Relaxed structures from a DFT study of Cr on W's site in free-standing monolayer 2H-WS2

They can include metastable forms and reference structures, such as a clean host or a free molecule. Learned potentials proposed many of the starting structures, and made any amorphous part.

A slab (CrS162W80, charge -2, net moment 2 μB), relaxed in r2SCAN+rVV10:
243
Lattice="28.5298 0 0 -14.2649 24.7075 0 0 0 19" pbc="T T F"
S 3.18 1.838 7.937
S 6.342 1.827 7.94
S 9.51 1.827 7.939
S 12.681 1.828 7.938
S 15.852 1.827 7.938
S 19.024 1.826 7.939
S 22.197 1.824 7.94
S 25.374 1.822 7.943
S -1.577 4.585 7.934
S 1.585 4.589 7.931
S 4.755 4.582 7.939
S 7.924 4.575 7.939
S 11.095 4.574 7.939
S 14.267 4.573 7.939
S 17.439 4.573 7.939
S 20.611 4.572 7.939
S 23.784 4.573 7.94
S -3.166 7.326 7.938
S 0.002 7.332 7.938
S 3.17 7.328 7.938
S 6.339 7.324 7.938
S 9.51 7.321 7.939
S 12.681 7.32 7.939
S 15.853 7.319 7.939
S 19.024 7.319 7.939
S 22.195 7.319 7.939
S -4.753 10.069 7.938
S -1.584 10.073 7.937
S 1.585 10.074 7.937
S 4.754 10.071 7.938
S 7.924 10.068 7.938
S 11.095 10.066 7.938
S 14.266 10.065 7.939
S 17.438 10.065 7.939
S 20.608 10.066 7.938
S -6.338 12.813 7.938
S -3.169 12.815 7.937
S -0.001 12.816 7.937
S 3.168 12.815 7.937
S 6.338 12.813 7.938
S 9.508 12.811 7.938
S 12.68 12.811 7.939
S 15.852 12.812 7.939
S 19.022 12.812 7.938
S -7.923 15.559 7.938
S -4.754 15.558 7.937
S -1.586 15.558 7.937
S 1.583 15.558 7.937
S 4.751 15.556 7.937
S 7.92 15.555 7.938
S 11.091 15.555 7.938
S 14.265 15.557 7.939
S 17.437 15.558 7.939
S -9.51 18.306 7.938
S -6.339 18.302 7.937
S -3.17 18.302 7.938
S -0.002 18.302 7.937
S 3.166 18.3 7.937
S 6.334 18.298 7.937
S 9.504 18.298 7.937
S 12.675 18.298 7.939
S 15.854 18.301 7.94
S -7.927 21.048 7.941
S -4.755 21.046 7.937
S -1.586 21.046 7.937
S 1.582 21.045 7.937
S 4.75 21.043 7.937
S 7.917 21.04 7.938
S 11.084 21.041 7.93
S 14.263 21.034 7.936
S -11.096 21.055 7.927
S -9.518 23.789 7.927
S -6.344 23.79 7.938
S -3.171 23.79 7.938
S -0.001 23.79 7.938
S 3.169 23.789 7.938
S 6.338 23.786 7.938
S 9.506 23.781 7.934
S 0.009 1.822 7.967
S -12.766 23.842 8.016
S 12.694 23.791 7.969
W 3.199 0.021 9.5
Cr 28.434 0.059 9.5
W 4.758 2.749 9.5
W 7.927 2.744 9.5
W 11.096 2.743 9.5
W 14.266 2.743 9.5
W 17.438 2.742 9.5
W 20.61 2.741 9.5
W 23.785 2.739 9.5
W -1.578 2.765 9.5
W 1.623 2.774 9.5
W -3.161 5.497 9.5
W 0.004 5.503 9.5
W 3.164 5.501 9.5
W 6.341 5.495 9.5
W 9.51 5.49 9.5
W 12.681 5.489 9.5
W 15.853 5.488 9.5
W 19.025 5.488 9.5
W 22.196 5.489 9.5
W -4.751 8.239 9.5
W -1.583 8.246 9.5
W 1.587 8.246 9.5
W 4.755 8.243 9.5
W 7.925 8.238 9.5
W 11.096 8.236 9.5
W 14.267 8.235 9.5
W 17.438 8.234 9.5
W 20.609 8.235 9.5
W -6.337 10.983 9.5
W -3.168 10.986 9.5
W 0 10.988 9.5
W 3.169 10.987 9.5
W 6.338 10.984 9.5
W 9.509 10.982 9.5
W 12.68 10.981 9.5
W 15.852 10.981 9.5
W 19.023 10.981 9.5
W -7.923 13.728 9.5
W -4.754 13.729 9.5
W -1.585 13.73 9.5
W 1.584 13.73 9.5
W 4.752 13.728 9.5
W 7.922 13.726 9.5
W 11.093 13.725 9.5
W 14.265 13.726 9.5
W 17.438 13.727 9.5
W -9.507 16.474 9.5
W -6.338 16.473 9.5
W -3.17 16.472 9.5
W -0.002 16.473 9.5
W 3.166 16.471 9.5
W 6.334 16.469 9.5
W 9.504 16.468 9.5
W 12.676 16.468 9.5
W 15.852 16.47 9.5
W -11.089 19.229 9.5
W -7.923 19.216 9.5
W -4.754 19.216 9.5
W -1.585 19.216 9.5
W 1.582 19.215 9.5
W 4.749 19.214 9.5
W 7.917 19.21 9.5
W 11.083 19.217 9.5
W 14.263 19.212 9.5
W 12.675 21.914 9.5
W 15.845 21.926 9.5
W -9.516 21.966 9.5
W -6.338 21.961 9.5
W -3.17 21.96 9.5
W -0.001 21.96 9.5
W 3.167 21.958 9.5
W 6.333 21.956 9.5
W 9.502 21.953 9.5
W -7.932 24.696 9.5
W -4.756 24.704 9.5
W -1.585 24.705 9.5
W 1.585 24.704 9.5
W 4.754 24.703 9.5
W 7.924 24.696 9.5
W 11.081 24.692 9.5
S 0.009 1.822 11.033
S -12.766 23.842 10.984
S 12.694 23.79 11.03
S 3.18 1.838 11.063
S 6.342 1.827 11.06
S 9.51 1.827 11.061
S 12.681 1.828 11.062
S 15.852 1.827 11.062
S 19.024 1.826 11.061
S 22.197 1.824 11.06
S 25.374 1.822 11.057
S -1.577 4.585 11.066
S 1.585 4.589 11.07
S 4.756 4.582 11.061
S 7.924 4.575 11.061
S 11.095 4.574 11.061
S 14.267 4.573 11.061
S 17.439 4.573 11.061
S 20.611 4.572 11.061
S 23.784 4.572 11.06
S -3.166 7.326 11.062
S 0.002 7.332 11.062
S 3.17 7.328 11.063
S 6.339 7.325 11.062
S 9.51 7.321 11.061
S 12.681 7.32 11.061
S 15.853 7.319 11.061
S 19.024 7.319 11.061
S 22.195 7.319 11.061
S -4.753 10.069 11.062
S -1.584 10.073 11.063
S 1.585 10.074 11.063
S 4.754 10.071 11.062
S 7.924 10.068 11.062
S 11.095 10.066 11.062
S 14.266 10.065 11.061
S 17.438 10.065 11.061
S 20.608 10.066 11.062
S -6.338 12.813 11.062
S -3.169 12.815 11.063
S -0.001 12.816 11.063
S 3.168 12.815 11.063
S 6.338 12.813 11.062
S 9.508 12.811 11.062
S 12.68 12.811 11.061
S 15.852 12.812 11.061
S 19.022 12.812 11.062
S -7.923 15.559 11.062
S -4.754 15.558 11.063
S -1.586 15.558 11.063
S 1.583 15.558 11.063
S 4.751 15.556 11.063
S 7.92 15.555 11.062
S 11.091 15.555 11.062
S 14.265 15.557 11.061
S 17.437 15.558 11.061
S -9.51 18.306 11.062
S -6.339 18.302 11.063
S -3.17 18.302 11.062
S -0.002 18.302 11.063
S 3.166 18.3 11.063
S 6.334 18.298 11.063
S 9.504 18.298 11.063
S 12.675 18.298 11.061
S 15.854 18.301 11.06
S -7.927 21.048 11.059
S -4.755 21.046 11.063
S -1.586 21.046 11.063
S 1.582 21.045 11.063
S 4.75 21.043 11.063
S 7.917 21.04 11.062
S 11.084 21.041 11.07
S 14.263 21.034 11.063
S -11.096 21.055 11.073
S -9.518 23.789 11.073
S -6.343 23.79 11.062
S -3.171 23.79 11.062
S -0.001 23.79 11.062
S 3.169 23.789 11.062
S 6.338 23.786 11.062
S 9.506 23.781 11.066
